Relaxed surfaces of CVTi2N2 (I4/mmm)

Miller indices refer to the conventional cell with roughly a = 3.0 Å, c = 12.7 Å. A slab's termination, or an adsorbate's site, needn't be the most stable one. Unless it was free, the lattice is the bulk crystal's, which may come from another functional.

A (001) slab (4 C, 8 N, 8 Ti and 4 V atoms), relaxed in r2SCAN:
24
Lattice="2.9634 0 0 0 5.9322 0 0 0 25.3888" pbc="T T F"
N 0 0.003 7.327
N 0 2.969 7.327
Ti 1.482 1.486 7.492
Ti 1.482 4.452 7.492
V 0 0.003 9.53
C 1.482 1.486 9.481
V 0 2.969 9.53
C 1.482 4.452 9.481
N 0 0.006 11.648
Ti 1.482 1.488 11.567
N 0 2.972 11.648
Ti 1.482 4.454 11.567
N 1.482 1.493 13.741
N 1.482 4.459 13.741
Ti 0 0.01 13.822
Ti 0 2.977 13.822
C 0 0.012 15.908
V 1.482 1.495 15.859
C 0 2.978 15.908
V 1.482 4.462 15.859
Ti 0 0.012 17.897
Ti 0 2.979 17.897
N 1.482 1.496 18.062
N 1.482 4.462 18.062
